Relaxed crystal structures

CsPrZnTe3 (Cmcm), relaxed in r2SCAN:
{"group": "Cmcm", "cell": {"a": 4.534, "b": 17.07, "c": 12.1}, "sites": [["Cs", "4c", 0, 0.2562, 0.25], ["Pr", "4a", 0, 0, 0], ["Zn", "4c", 0, 0.5382, 0.25], ["Te", "4c", 0, 0.9416, 0.25], ["Te", "8f", 0, 0.3768, 0.567]]}

K2ZnTe2 (Ibam), relaxed in r2SCAN:
{"group": "Ibam", "cell": {"a": 7.293, "b": 14.095, "c": 6.946}, "sites": [["K", "8j", 0.184, 0.359, 0], ["Zn", "4a", 0, 0, 0.25], ["Te", "8j", 0.1941, 0.1066, 0]]}

Cs2ZnTe2 (Ibam), relaxed in r2SCAN:
{"group": "Ibam", "cell": {"a": 7.888, "b": 15.315, "c": 7.182}, "sites": [["Cs", "8j", 0.1775, 0.3564, 0], ["Zn", "4a", 0, 0, 0.25], ["Te", "8j", 0.1759, 0.0972, 0]]}

KLiZnTe2 (I-4m2), relaxed in r2SCAN:
{"group": "I-4m2", "cell": {"a": 4.385, "c": 14.93}, "sites": [["K", "2a", 0, 0, 0], ["Li", "2c", 0, 0.5, 0.25], ["Zn", "2d", 0, 0.5, 0.75], ["Te", "4e", 0, 0, 0.3579]]}
